Relaxed structures from a DFT study of these cases:
- the reaction O-H* + MoOCl4 → O-MoOCl3* + HCl at a full inhibitor layer of bis(dimethylamino)dimethylsilane (bound by SiMe2(NMe2)2 + H* → SiC4H12N* + C2H7N; 2.1 per nm²), less one molecule per cell, on amorphous SiO2 with 4.1 OH per nm²
- MoOCl4 adsorbed on a full inhibitor layer of bis(dimethylamino)dimethylsilane (bound by SiMe2(NMe2)2 + H* → SiC4H12N* + C2H7N; 2.1 per nm²), less one molecule per cell, on amorphous SiO2 with 4.1 OH per nm²
- the reaction O-[C4H12NSi]* + MoOCl4 → O-MoCl4(O[C4H12NSi])* at a full inhibitor layer of bis(dimethylamino)dimethylsilane (bound by SiMe2(NMe2)2 + H* → SiC4H12N* + C2H7N; 2.1 per nm²), less one molecule per cell, on amorphous SiO2 with 4.1 OH per nm²
- the reaction O-[C4H12NSi]* + MoOCl4 → O-MoCl4(O[C4H12NSi])* at a full inhibitor layer of bis(dimethylamino)dimethylsilane (bound by SiMe2(NMe2)2 + H* → SiC4H12N* + C2H7N; 2.1 per nm²) on amorphous SiO2 with 4.1 OH per nm²
- the reaction O-H* + MoOCl4 → O-MoOCl3* + HCl at a full inhibitor layer of bis(dimethylamino)dimethylsilane (bound by SiMe2(NMe2)2 + H* → SiC4H12N* + C2H7N; 2.1 per nm²) on amorphous SiO2 with 4.1 OH per nm²
- MoOCl4 adsorbed on a full inhibitor layer of bis(dimethylamino)dimethylsilane (bound by SiMe2(NMe2)2 + H* → SiC4H12N* + C2H7N; 2.1 per nm²) on amorphous SiO2 with 4.1 OH per nm²

They can include metastable forms and reference structures, such as a clean host or a free molecule. Learned potentials proposed many of the starting structures, and made any amorphous part.

A slab (C12Cl3H44MoN3O61Si32), relaxed in r2SCAN+rVV10 with the first 34 atoms held:
156
Lattice="12.0481 0 0 -0.1842 12.0409 0 0 0 27.5" pbc="T T F"
H 6.495 8.504 6
H 1.397 2.37 6.221
H 5.891 4.253 6.189
H 11.44 11.547 6.235
O 0.269 11.591 6.618
O 0.771 2.226 6.933
O 8.161 3.645 7.092
H 10.633 4.226 7.212
Si 6.606 3.958 7.436
Si 6.571 8.685 7.449
Si 0.771 0.764 7.654
O 7.192 10.182 7.743
H 2.94 4.14 7.884
Si 9.444 3.98 8.027
O 5.941 2.668 8.148
O 7.549 7.546 8.092
O 5.076 8.57 8.086
O 2.237 0.405 8.21
O 6.488 5.182 8.481
O 9.145 0.083 8.704
O 11.695 0.874 8.784
O 9.067 5.368 8.81
O 3.884 10.753 8.875
O 9.703 2.679 8.951
Si 7.654 6.183 8.968
Si 7.948 10.878 9
Si 3.326 0.06 9.347
Si 10.2 1.178 9.301
Si 4.285 9.267 9.312
O 8.806 9.659 9.647
O 2.968 8.441 9.835
O 6.863 11.426 10.101
O 5.329 9.28 10.562
O 2.308 11.819 10.685
Si 3.006 4.303 9.334
O 3.002 5.897 9.478
O 4.472 1.165 9.661
Si 5.361 2.519 9.666
O 4.376 3.748 9.987
O 1.796 3.611 10.165
O 7.307 6.469 10.512
Si 2.843 7.029 10.59
O 6.53 2.641 10.798
O 10.334 1.093 10.906
Si 9.186 9.476 11.216
O 1.402 6.8 11.305
O 10.671 10.018 11.452
O 11.73 3.262 11.566
O 4.127 7.037 11.597
Si 1.295 3.321 11.681
Si 7.091 11.497 11.703
O 9.047 3.164 11.789
O 9.004 7.971 11.751
Si 10.456 2.346 11.942
Si 4.98 8.398 11.92
Si 7.599 2.455 12.004
Si 7.675 7.057 11.962
Si 2 0.304 12.128
O 7.924 0.874 12.063
O 8.163 10.364 12.107
O 1.98 1.938 12.221
O 0.298 11.863 12.311
O 6.413 7.94 12.523
O 1.673 4.584 12.665
Si 11.432 10.62 12.74
O 5.835 11.313 12.701
Si 1.134 6.126 12.763
O 3.989 9.27 12.851
O 8.014 5.873 12.988
O 0.321 9.395 13.22
O 2.719 11.616 13.26
O 10.761 1.794 13.424
O 11.663 6.141 13.35
O 7.085 2.816 13.507
O 1.89 7.174 13.768
O 10.359 11.207 13.825
Si 3.356 10.285 13.945
Si 1.117 8.52 14.322
H 7.874 10.226 14.278
Si 5.925 11.321 14.354
Si 10.294 0.66 14.472
Si 8.488 5.669 14.526
O 9.216 4.213 14.639
H 4.538 7.487 14.715
O 8.739 0.985 14.774
Si 7.386 1.87 14.809
O 6.177 0.804 14.86
Si 11.218 6.569 14.881
O 9.62 6.8 14.895
O 2.283 9.486 14.87
O 7.134 10.385 14.874
O 4.535 10.751 14.93
H 4.173 4.792 15.034
O -0.046 7.95 15.304
H 9.766 4.11 15.426
O 7.235 5.834 15.485
H 5.853 8.411 15.465
C 5.081 7.661 15.646
O 11.118 0.747 15.847
O 11.628 5.435 15.949
H 1.718 0.824 15.965
H 5.211 3.706 15.96
C 4.677 4.654 15.996
H 1.785 3.392 16.072
O 7.302 2.693 16.211
H 2.486 6.503 16.167
Si 5.824 6.088 16.278
H 10.322 9.558 16.262
H 4.37 8.081 16.362
H 2.734 11.648 16.429
C 2.004 0.117 16.743
H 3.906 4.573 16.76
H 9.003 10.623 16.771
H 0.428 2.762 16.996
C 1.257 3.472 17.027
C 10.015 10.286 17.014
N 0.76 11.185 16.961
C 1.967 6.485 17.126
Si 11.178 11.733 17.11
Si 0.633 5.197 17.215
H 1.553 7.477 17.308
H 8.106 7.197 17.435
H 2.082 9.652 17.496
H 2.252 0.686 17.653
H 1.953 3.164 17.81
Cl 7.133 0.348 17.942
H 2.707 6.297 17.908
N 6.296 6.253 17.939
C 1.186 10.148 17.885
Cl 9.102 4.133 17.991
H 0.404 9.394 18.001
H 9.952 9.776 17.98
Mo 7.357 2.628 18.094
H 11.119 7.278 18.107
C 7.369 7.184 18.24
H 6.998 8.211 18.382
O 5.886 3.274 18.495
C 11.076 0.634 18.686
H 11.598 1.591 18.706
N 11.84 5.395 18.701
H 4.576 5.415 18.797
H 10.016 0.83 18.859
H 1.436 10.542 18.884
C 5.351 6.145 19.028
C 11.181 6.648 18.998
H 7.875 6.883 19.164
H 10.156 6.471 19.348
H 4.869 7.109 19.259
H 11.429 0.046 19.539
H 0.383 3.585 19.571
C 11.85 4.474 19.81
H 11.708 7.211 19.782
H 5.86 5.805 19.938
H 10.829 4.15 20.067
Cl 8.094 2.258 20.274
H 0.237 4.937 20.706

A slab (C12Cl3H44MoN3O61Si32), relaxed in r2SCAN+rVV10 with the first 34 atoms held:
156
Lattice="12.0481 0 0 -0.1842 12.0409 0 0 0 27.5" pbc="T T F"
H 6.495 8.504 6
H 1.397 2.37 6.221
H 5.891 4.253 6.189
H 11.44 11.547 6.235
O 0.269 11.591 6.618
O 0.771 2.226 6.933
O 8.161 3.645 7.092
H 10.633 4.226 7.212
Si 6.606 3.958 7.436
Si 6.571 8.685 7.449
Si 0.771 0.764 7.654
O 7.192 10.182 7.743
H 2.94 4.14 7.884
Si 9.444 3.98 8.027
O 5.941 2.668 8.148
O 7.549 7.546 8.092
O 5.076 8.57 8.086
O 2.237 0.405 8.21
O 6.488 5.182 8.481
O 9.145 0.083 8.704
O 11.695 0.874 8.784
O 9.067 5.368 8.81
O 3.884 10.753 8.875
O 9.703 2.679 8.951
Si 7.654 6.183 8.968
Si 7.948 10.878 9
Si 3.326 0.06 9.347
Si 10.2 1.178 9.301
Si 4.285 9.267 9.312
O 8.806 9.659 9.647
O 2.968 8.441 9.835
O 6.863 11.426 10.101
O 5.329 9.28 10.562
O 2.308 11.819 10.685
Si 3.005 4.302 9.334
O 2.999 5.896 9.479
O 4.471 1.165 9.662
Si 5.362 2.519 9.667
O 4.375 3.748 9.986
O 1.795 3.611 10.166
O 7.307 6.47 10.512
Si 2.843 7.029 10.59
O 6.53 2.641 10.802
O 10.336 1.096 10.905
Si 9.187 9.479 11.215
O 1.403 6.802 11.312
O 10.673 10.021 11.449
O 11.729 3.263 11.572
O 4.128 7.036 11.596
Si 1.295 3.322 11.683
O 9.007 7.973 11.748
Si 7.091 11.497 11.703
O 9.045 3.164 11.797
Si 10.455 2.346 11.945
Si 4.981 8.398 11.918
Si 7.598 2.451 12.011
Si 7.678 7.061 11.961
Si 2.002 0.306 12.127
O 7.93 0.872 12.054
O 8.163 10.363 12.108
O 1.982 1.939 12.222
O 0.301 11.864 12.312
O 6.414 7.939 12.523
O 1.677 4.583 12.667
Si 11.437 10.618 12.737
O 5.837 11.314 12.704
Si 1.139 6.124 12.769
O 3.987 9.267 12.851
O 8.023 5.882 12.989
O 0.331 9.391 13.205
O 2.723 11.62 13.259
O 10.761 1.786 13.424
O 11.672 6.139 13.364
O 7.081 2.8 13.512
O 1.898 7.173 13.771
O 10.37 11.197 13.831
Si 3.358 10.287 13.942
Si 1.122 8.521 14.315
H 7.876 10.229 14.281
Si 5.926 11.32 14.358
Si 10.288 0.653 14.468
Si 8.499 5.688 14.526
O 9.228 4.239 14.645
H 4.519 7.499 14.738
O 8.731 0.962 14.76
Si 7.383 1.865 14.828
O 6.172 0.797 14.872
Si 11.224 6.577 14.891
O 9.629 6.823 14.897
O 2.281 9.494 14.869
O 7.128 10.37 14.872
O 4.536 10.745 14.931
H 4.218 4.779 15.043
O -0.039 7.963 15.303
H 9.552 4.054 15.539
O 7.25 5.876 15.492
H 5.84 8.43 15.471
C 5.073 7.678 15.663
O 11.111 0.745 15.847
H 1.704 0.838 15.956
H 5.253 3.72 16.007
C 4.708 4.662 16.016
O 11.646 5.467 15.977
H 1.797 3.408 16.08
O 7.339 2.704 16.204
H 2.51 6.517 16.185
Si 5.837 6.109 16.273
H 10.338 9.559 16.27
H 4.369 8.093 16.387
H 2.728 11.665 16.412
C 2.004 0.138 16.735
H 3.926 4.592 16.77
H 9.01 10.615 16.779
H 0.443 2.785 17.012
C 1.276 3.49 17.038
C 10.024 10.284 17.022
N 0.765 11.214 16.986
C 1.991 6.505 17.145
Si 11.167 11.745 17.116
Si 0.656 5.217 17.225
H 1.571 7.497 17.316
H 8.119 7.242 17.415
H 2.086 9.672 17.487
H 2.267 0.716 17.635
H 1.975 3.183 17.818
Cl 9.121 4.178 17.936
H 2.728 6.324 17.93
N 6.309 6.32 17.942
C 1.2 10.17 17.893
Cl 7.169 0.348 17.973
H 0.415 9.422 18.021
H 9.965 9.776 17.989
Mo 7.376 2.636 18.118
H 11.133 7.285 18.12
C 7.404 7.219 18.237
H 7.048 8.245 18.417
O 5.904 3.286 18.509
C 11.071 0.644 18.692
H 11.57 1.614 18.697
N 11.877 5.418 18.727
H 4.616 5.444 18.807
H 10.009 0.814 18.879
H 1.47 10.56 18.889
C 5.392 6.168 19.046
C 11.191 6.656 19.012
H 7.926 6.887 19.142
H 10.165 6.458 19.347
H 4.918 7.124 19.315
H 11.452 0.068 19.541
H 0.415 3.602 19.587
C 11.876 4.487 19.828
H 11.696 7.227 19.805
H 5.925 5.804 19.932
H 10.854 4.16 20.068
Cl 8.178 2.32 20.289
H 0.253 4.945 20.73

A slab (C12Cl4H45MoN3O61Si32), relaxed in r2SCAN+rVV10 with the first 34 atoms held:
158
Lattice="12.0481 0 0 -0.1842 12.0409 0 0 0 27.5" pbc="T T F"
H 6.495 8.504 6
H 1.397 2.37 6.221
H 5.891 4.253 6.189
H 11.44 11.547 6.235
O 0.269 11.591 6.618
O 0.771 2.226 6.933
O 8.161 3.645 7.092
H 10.633 4.226 7.212
Si 6.606 3.958 7.436
Si 6.571 8.685 7.449
Si 0.771 0.764 7.654
O 7.192 10.182 7.743
H 2.94 4.14 7.884
Si 9.444 3.98 8.027
O 5.941 2.668 8.148
O 7.549 7.546 8.092
O 5.076 8.57 8.086
O 2.237 0.405 8.21
O 6.488 5.182 8.481
O 9.145 0.083 8.704
O 11.695 0.874 8.784
O 9.067 5.368 8.81
O 3.884 10.753 8.875
O 9.703 2.679 8.951
Si 7.654 6.183 8.968
Si 7.948 10.878 9
Si 3.326 0.06 9.347
Si 10.2 1.178 9.301
Si 4.285 9.267 9.312
O 8.806 9.659 9.647
O 2.968 8.441 9.835
O 6.863 11.426 10.101
O 5.329 9.28 10.562
O 2.308 11.819 10.685
Si 3.002 4.3 9.334
O 2.977 5.895 9.485
O 4.469 1.167 9.663
Si 5.361 2.522 9.662
O 4.375 3.751 9.987
O 1.794 3.595 10.158
O 7.322 6.464 10.52
Si 2.837 7.029 10.596
O 6.555 2.646 10.76
O 10.359 1.117 10.907
Si 9.191 9.487 11.217
O 1.414 6.795 11.352
O 10.668 10.051 11.465
O 11.756 3.282 11.612
O 4.139 7.035 11.582
Si 1.327 3.323 11.688
O 9.017 7.979 11.745
Si 7.095 11.502 11.701
O 9.057 3.166 11.824
Si 4.987 8.395 11.916
O 7.944 0.876 12.024
Si 10.475 2.36 11.958
Si 7.599 2.453 11.988
Si 7.689 7.066 11.967
Si 2.018 0.305 12.13
O 8.164 10.367 12.109
O 2.01 1.936 12.218
O 0.317 11.874 12.343
O 6.419 7.942 12.523
O 1.771 4.573 12.659
O 5.842 11.32 12.703
Si 1.215 6.103 12.82
Si 11.44 10.633 12.756
O 4.002 9.246 12.875
O 8.027 5.914 13.028
O 0.342 9.402 13.199
O 2.759 11.622 13.251
O 10.793 1.783 13.434
O 6.991 2.8 13.446
O 11.791 6.021 13.506
O 1.958 7.204 13.781
H 4.697 6.184 13.93
Si 3.383 10.29 13.949
O 10.374 11.221 13.86
H 5.071 4.498 14.267
Si 1.151 8.538 14.306
H 7.897 10.187 14.274
Si 10.213 0.675 14.449
Si 5.954 11.301 14.357
Si 8.567 5.75 14.55
O 8.681 1.068 14.684
O 9.261 4.289 14.674
C 4.721 5.43 14.718
Si 7.304 1.93 14.813
O 9.719 6.867 14.848
O 6.181 0.77 14.885
H 1.383 2.211 14.855
O 2.279 9.538 14.877
O 7.141 10.331 14.852
O 4.565 10.721 14.94
H 3.688 5.29 15.045
Si 11.3 6.578 14.979
H 3.648 1.207 15.07
O 0.008 7.997 15.302
H 1.946 3.725 15.567
H 9.305 3.911 15.564
O 7.39 6.023 15.596
H 4.224 2.74 15.727
C 1.55 2.729 15.809
O 10.923 0.736 15.918
C 3.757 1.784 15.994
H 5.563 8.414 15.993
O 7.297 2.821 16.125
Si 5.833 5.98 16.093
O 11.683 5.605 16.208
H 0.587 2.863 16.296
H 6.606 3.466 16.471
H 4.459 1.252 16.637
N 2.483 2.001 16.649
C 5.393 7.652 16.757
H 2.033 10.826 16.927
H 4.346 7.715 17.063
H 3.777 4.361 17.18
N 5.848 4.73 17.332
H 2.015 7.17 17.294
H 10.004 7.724 17.317
H 6.013 7.918 17.616
Cl 8.363 11.884 17.558
H 0.709 8.273 17.725
H 3.552 11.256 17.711
Mo 10.729 0.615 17.783
Cl 9.95 2.825 17.758
Si -0.022 5.871 17.818
Cl 11.18 10.427 17.795
C 2.463 11.301 17.808
C 4.555 4.425 17.94
H 7.853 5.035 17.902
Si 2.108 1.024 18.006
O 0.425 1.077 18.043
H 1.749 4.196 18.047
C 1.158 7.31 17.962
H 8.685 7.127 18.318
C 9.758 7.345 18.309
H 4.598 3.458 18.448
C 6.885 4.836 18.362
C 0.837 4.431 18.597
N 10.53 6.159 18.63
H 0.237 3.524 18.658
H 4.258 5.183 18.679
H 2.182 10.712 18.684
H 6.966 3.889 18.905
H 1.542 7.356 18.985
H 9.94 8.158 19.028
H 6.663 5.63 19.089
H 1.135 4.714 19.611
H 3.785 1.496 19.737
C 2.703 1.629 19.658
H 2.468 2.674 19.847
C 10.207 5.61 19.93
H 9.14 5.365 19.986
Cl 10.399 0.649 20.086
H 10.765 4.694 20.116
H 2.245 1.024 20.445
H 10.423 6.322 20.74

A slab (C12Cl4H45MoN3O61Si32), relaxed in r2SCAN+rVV10 with the first 34 atoms held:
158
Lattice="12.0481 0 0 -0.1842 12.0409 0 0 0 27.5" pbc="T T F"
H 6.495 8.504 6
H 1.397 2.37 6.221
H 5.891 4.253 6.189
H 11.44 11.547 6.235
O 0.269 11.591 6.618
O 0.771 2.226 6.933
O 8.161 3.645 7.092
H 10.633 4.226 7.212
Si 6.606 3.958 7.436
Si 6.571 8.685 7.449
Si 0.771 0.764 7.654
O 7.192 10.182 7.743
H 2.94 4.14 7.884
Si 9.444 3.98 8.027
O 5.941 2.668 8.148
O 7.549 7.546 8.092
O 5.076 8.57 8.086
O 2.237 0.405 8.21
O 6.488 5.182 8.481
O 9.145 0.083 8.704
O 11.695 0.874 8.784
O 9.067 5.368 8.81
O 3.884 10.753 8.875
O 9.703 2.679 8.951
Si 7.654 6.183 8.968
Si 7.948 10.878 9
Si 3.326 0.06 9.347
Si 10.2 1.178 9.301
Si 4.285 9.267 9.312
O 8.806 9.659 9.647
O 2.968 8.441 9.835
O 6.863 11.426 10.101
O 5.329 9.28 10.562
O 2.308 11.819 10.685
Si 3.004 4.298 9.332
O 2.976 5.893 9.482
O 4.469 1.168 9.664
Si 5.361 2.522 9.663
O 4.377 3.753 9.986
O 1.798 3.582 10.15
O 7.314 6.463 10.517
Si 2.833 7.027 10.593
O 6.549 2.65 10.772
O 10.363 1.122 10.906
Si 9.186 9.488 11.221
O 1.408 6.785 11.342
O 10.662 10.047 11.488
O 11.76 3.286 11.607
O 4.131 7.034 11.583
Si 1.332 3.316 11.681
O 9.011 7.977 11.737
Si 7.097 11.504 11.703
O 9.057 3.175 11.825
Si 4.983 8.393 11.914
O 7.957 0.877 12.008
Si 7.604 2.45 11.988
Si 10.477 2.367 11.951
Si 7.681 7.07 11.962
Si 2.013 0.299 12.13
O 8.16 10.368 12.11
O 2.006 1.929 12.222
O 0.313 11.866 12.339
O 6.412 7.941 12.519
O 1.793 4.563 12.645
O 5.847 11.35 12.717
Si 1.225 6.088 12.812
Si 11.445 10.624 12.773
O 4.003 9.253 12.868
O 8.013 5.917 13.023
O 0.347 9.393 13.213
O 2.748 11.616 13.253
O 10.785 1.798 13.431
O 7.012 2.77 13.464
O 11.808 5.977 13.507
O 1.971 7.195 13.76
Si 3.376 10.285 13.947
O 10.404 11.227 13.894
H 4.614 6.242 14.049
H 5.041 4.556 14.321
Si 1.163 8.52 14.307
Si 5.948 11.289 14.37
Si 10.244 0.689 14.462
H 7.975 10.303 14.521
Si 8.543 5.807 14.555
O 8.687 0.997 14.681
Si 7.332 1.886 14.816
O 9.2 4.352 14.807
C 4.686 5.466 14.813
O 9.733 6.893 14.789
O 6.195 0.753 14.933
H 1.4 2.343 14.902
O 2.291 9.519 14.882
O 7.079 10.262 14.866
O 4.551 10.723 14.941
H 3.576 1.281 14.987
Si 11.297 6.549 14.967
H 3.67 5.289 15.173
O 0.038 7.944 15.298
H 8.8 3.841 15.533
O 7.359 6.168 15.571
H 4.252 2.736 15.719
H 1.934 3.813 15.723
O 10.948 0.85 15.922
C 3.748 1.787 15.942
C 1.56 2.792 15.89
O 7.407 2.811 16.117
O 11.632 5.589 16.217
Si 5.842 6.012 16.151
H 5.348 8.415 16.187
H 0.596 2.865 16.386
H 4.438 1.179 16.523
H 6.727 3.481 16.486
N 2.509 2.008 16.658
C 5.358 7.618 16.935
Cl 11.743 10.366 17.044
H 2.606 10.935 17.025
H 2.071 6.951 17.189
H 10.152 7.95 17.198
H 3.938 4.219 17.28
N 5.998 4.706 17.332
H 4.366 7.577 17.392
Cl 8.689 11.277 17.393
Mo 10.923 0.305 17.727
H 6.076 7.914 17.704
H 0.949 8.198 17.731
H 7.996 5.176 17.849
Si -0.074 5.902 17.814
C 1.284 7.179 17.916
C 4.758 4.295 17.994
C 2.759 11.429 17.983
O 0.519 0.999 18.063
Si 2.207 1.09 18.07
H 1.547 4.137 18.192
C 9.889 7.66 18.215
H 3.835 11.482 18.173
Cl 9.803 2.24 18.33
C 7.062 4.887 18.331
H 8.797 7.579 18.261
H 4.888 3.312 18.453
H 11.992 3.524 18.628
N 10.51 6.403 18.588
C 0.593 4.398 18.657
H 4.465 5 18.785
H 2.321 10.802 18.764
H 7.233 3.945 18.859
H 1.734 7.145 18.912
H 10.19 8.486 18.881
H 6.793 5.652 19.071
C 2.661 1.798 19.727
H 0.8 4.638 19.703
H 3.738 1.703 19.89
H 2.381 2.84 19.861
C 10.152 5.979 19.926
Cl 10.651 11.537 19.913
H 9.062 5.964 20.033
H 10.521 4.975 20.128
H 2.166 1.208 20.504
H 10.542 6.66 20.697

A slab (C8Cl4H34MoN2O61Si31), relaxed in r2SCAN+rVV10 with the first 34 atoms held:
141
Lattice="12.0481 0 0 -0.1842 12.0409 0 0 0 27.5" pbc="T T F"
H 6.495 8.504 6
H 1.397 2.37 6.221
H 5.891 4.253 6.189
H 11.44 11.547 6.235
O 0.269 11.591 6.618
O 0.771 2.226 6.933
O 8.161 3.645 7.092
H 10.633 4.226 7.212
Si 6.606 3.958 7.436
Si 6.571 8.685 7.449
Si 0.771 0.764 7.654
O 7.192 10.182 7.743
H 2.94 4.14 7.884
Si 9.444 3.98 8.027
O 5.941 2.668 8.148
O 7.549 7.546 8.092
O 5.076 8.57 8.086
O 2.237 0.405 8.21
O 6.488 5.182 8.481
O 9.145 0.083 8.704
O 11.695 0.874 8.784
O 9.067 5.368 8.81
O 3.884 10.753 8.875
O 9.703 2.679 8.951
Si 7.654 6.183 8.968
Si 7.948 10.878 9
Si 3.326 0.06 9.347
Si 10.2 1.178 9.301
Si 4.285 9.267 9.312
O 8.806 9.659 9.647
O 2.968 8.441 9.835
O 6.863 11.426 10.101
O 5.329 9.28 10.562
O 2.308 11.819 10.685
Si 3.011 4.295 9.33
O 3.006 5.89 9.472
O 4.468 1.165 9.657
Si 5.361 2.515 9.665
O 4.38 3.747 9.987
O 1.801 3.59 10.148
O 7.308 6.454 10.52
Si 2.85 7.026 10.576
O 6.521 2.623 10.8
O 10.352 1.097 10.9
Si 9.179 9.472 11.221
O 1.403 6.815 11.28
O 11.718 3.292 11.54
O 10.666 9.995 11.49
O 4.128 7.04 11.587
O 9.032 3.178 11.736
Si 1.285 3.315 11.661
O 9.001 7.96 11.745
Si 7.094 11.499 11.71
Si 10.443 2.372 11.905
Si 4.975 8.402 11.922
O 7.969 0.865 12.029
Si 7.606 2.436 11.992
Si 7.669 7.061 11.966
Si 1.992 0.287 12.132
O 8.149 10.351 12.106
O 1.94 1.924 12.217
O 0.308 11.805 12.331
O 6.405 7.937 12.521
O 1.677 4.587 12.629
Si 1.152 6.132 12.73
O 5.847 11.367 12.732
Si 11.421 10.586 12.786
O 4.003 9.261 12.883
O 7.981 5.906 13.035
O 11.679 6.172 13.304
O 0.256 9.343 13.326
O 2.719 11.607 13.264
O 10.74 1.826 13.386
O 7.104 2.777 13.495
H 5.179 5.426 13.454
O 1.927 7.158 13.746
O 10.368 11.219 13.863
Si 3.361 10.286 13.967
H 4.866 3.947 14.348
C 4.795 5.034 14.399
Si 1.14 8.468 14.363
Si 5.93 11.344 14.393
Si 10.311 0.695 14.452
O 9.311 4.149 14.502
H 3.742 5.315 14.453
Si 8.565 5.597 14.511
H 7.958 10.366 14.509
O 8.755 0.955 14.778
Si 7.419 1.887 14.85
Si 11.277 6.493 14.872
O 9.679 6.72 14.93
O 2.28 9.481 14.889
O 7.081 10.339 14.903
O 4.529 10.772 14.947
O 6.218 0.806 14.953
H 0.885 2.661 14.967
H 10.143 4.092 14.989
H 5.753 8.089 15.035
H 2.346 3.653 15.112
O 0.061 7.803 15.389
O 7.365 5.552 15.584
O 11.259 0.942 15.732
C 1.563 3.141 15.675
O 11.644 5.195 15.758
Si 5.715 5.779 15.823
C 5.434 7.599 15.957
H 7.526 3.729 16.108
H 4.375 7.823 16.112
O 9.468 9.453 16.141
O 7.373 2.777 16.185
H 11.466 0.215 16.333
H 2.036 2.347 16.254
H 4.439 3.266 16.409
Si 0.625 4.342 16.73
H 6.001 8.071 16.761
H 2.583 5.829 17.012
N 5.274 4.984 17.286
C 4.723 3.648 17.387
H 9.926 4.707 17.513
C 1.729 5.534 17.63
H 9.583 2.965 17.657
Mo 9.734 9.699 17.75
H 5.449 2.948 17.817
N 11.613 3.496 17.818
Cl -0.152 10.597 17.76
H 1.182 6.433 17.92
H 3.834 3.651 18.029
C 10.212 3.789 18.025
Cl 9 11.836 18.158
H 11.479 1.456 18.309
H 1.07 2.14 18.362
H 2.129 5.082 18.54
H 6.091 6.515 18.478
Cl 10.722 7.761 18.53
C 0.021 2.355 18.564
C 5.706 5.5 18.572
Cl 7.809 8.956 18.771
H 6.497 4.875 19.008
H 10 3.914 19.093
H 4.869 5.515 19.28
H 11.946 2.514 19.643

A slab (C8Cl4H34MoN2O61Si31), relaxed in r2SCAN+rVV10 with the first 34 atoms held:
141
Lattice="12.0481 0 0 -0.1842 12.0409 0 0 0 27.5" pbc="T T F"
H 6.495 8.504 6
H 1.397 2.37 6.221
H 5.891 4.253 6.189
H 11.44 11.547 6.235
O 0.269 11.591 6.618
O 0.771 2.226 6.933
O 8.161 3.645 7.092
H 10.633 4.226 7.212
Si 6.606 3.958 7.436
Si 6.571 8.685 7.449
Si 0.771 0.764 7.654
O 7.192 10.182 7.743
H 2.94 4.14 7.884
Si 9.444 3.98 8.027
O 5.941 2.668 8.148
O 7.549 7.546 8.092
O 5.076 8.57 8.086
O 2.237 0.405 8.21
O 6.488 5.182 8.481
O 9.145 0.083 8.704
O 11.695 0.874 8.784
O 9.067 5.368 8.81
O 3.884 10.753 8.875
O 9.703 2.679 8.951
Si 7.654 6.183 8.968
Si 7.948 10.878 9
Si 3.326 0.06 9.347
Si 10.2 1.178 9.301
Si 4.285 9.267 9.312
O 8.806 9.659 9.647
O 2.968 8.441 9.835
O 6.863 11.426 10.101
O 5.329 9.28 10.562
O 2.308 11.819 10.685
Si 3.005 4.298 9.331
O 2.997 5.893 9.467
O 4.468 1.166 9.659
Si 5.359 2.519 9.665
O 4.377 3.751 9.986
O 1.798 3.602 10.162
O 7.31 6.461 10.517
Si 2.849 7.025 10.577
O 6.521 2.634 10.8
O 10.341 1.089 10.9
Si 9.18 9.482 11.224
O 1.41 6.812 11.297
O 11.722 3.268 11.548
O 10.658 10.026 11.502
O 4.138 7.032 11.575
O 9.036 3.174 11.748
Si 1.287 3.315 11.675
O 9.005 7.968 11.749
Si 7.086 11.499 11.709
Si 10.442 2.356 11.917
Si 4.983 8.393 11.916
O 7.946 0.869 12.035
Si 7.603 2.443 11.995
Si 7.678 7.061 11.963
Si 2.001 0.296 12.13
O 8.147 10.356 12.11
O 1.97 1.932 12.222
O 0.305 11.846 12.332
O 6.41 7.929 12.525
O 1.657 4.586 12.653
Si 1.137 6.132 12.747
O 5.84 11.346 12.729
Si 11.431 10.618 12.789
O 4.005 9.239 12.88
O 7.991 5.889 13.015
O 2.734 11.591 13.24
O 11.653 6.185 13.298
O 0.306 9.382 13.273
O 10.727 1.811 13.397
H 5.054 5.573 13.38
O 7.102 2.791 13.498
O 1.899 7.16 13.77
O 10.404 11.223 13.909
Si 3.368 10.276 13.952
H 4.929 4.007 14.174
C 4.754 5.076 14.304
Si 1.131 8.497 14.347
H 3.681 5.242 14.419
Si 5.933 11.332 14.389
Si 10.3 0.703 14.489
Si 8.556 5.607 14.505
H 7.962 10.384 14.466
O 9.322 4.173 14.559
O 8.73 0.953 14.766
Si 7.398 1.882 14.846
O 6.197 0.802 14.929
Si 11.243 6.548 14.853
O 9.639 6.766 14.907
O 2.293 9.48 14.887
O 7.104 10.346 14.899
O 4.538 10.741 14.945
H 10.168 4.133 15.026
O -0.008 7.893 15.345
H 5.832 8.165 15.267
O 7.327 5.564 15.548
Si 5.677 5.76 15.75
O 11.139 0.975 15.832
O 11.677 5.301 15.79
H 7.517 3.709 16.105
C 5.389 7.557 16.059
H 4.319 7.779 16.105
Cl 2.494 0.984 16.176
O 7.329 2.765 16.187
H 3.787 3.648 16.24
H 11.638 0.272 16.268
H 2.462 5.612 16.799
H 5.834 7.893 16.998
C 4.393 3.671 17.142
H 4.963 2.726 17.191
N 5.263 4.818 17.151
H 0.768 2.962 17.274
H 1.766 7.164 17.262
Cl 0.487 10.695 17.337
Si 0.109 5.319 17.404
C 1.788 6.101 17.507
H 9.003 6.582 17.741
H 11.158 3.082 17.818
C 0.096 3.541 17.911
H 9.48 4.883 17.876
H 3.721 3.688 18.009
Mo 2.532 11.67 18.013
Cl 4.935 0.17 18.051
H 6.613 5.886 18.348
C 9.622 5.875 18.311
N 11.02 6.258 18.288
H 10.714 8.349 18.266
C 5.999 4.985 18.384
H 2.229 5.998 18.502
H 6.658 4.126 18.569
Cl 3.092 9.541 18.672
C 11.256 7.578 18.832
H 0.266 7.83 18.808
H 0.425 3.431 18.947
H 5.315 5.067 19.237
O 2.178 0.466 19.33
H 9.239 5.846 19.34
H 10.916 7.632 19.874
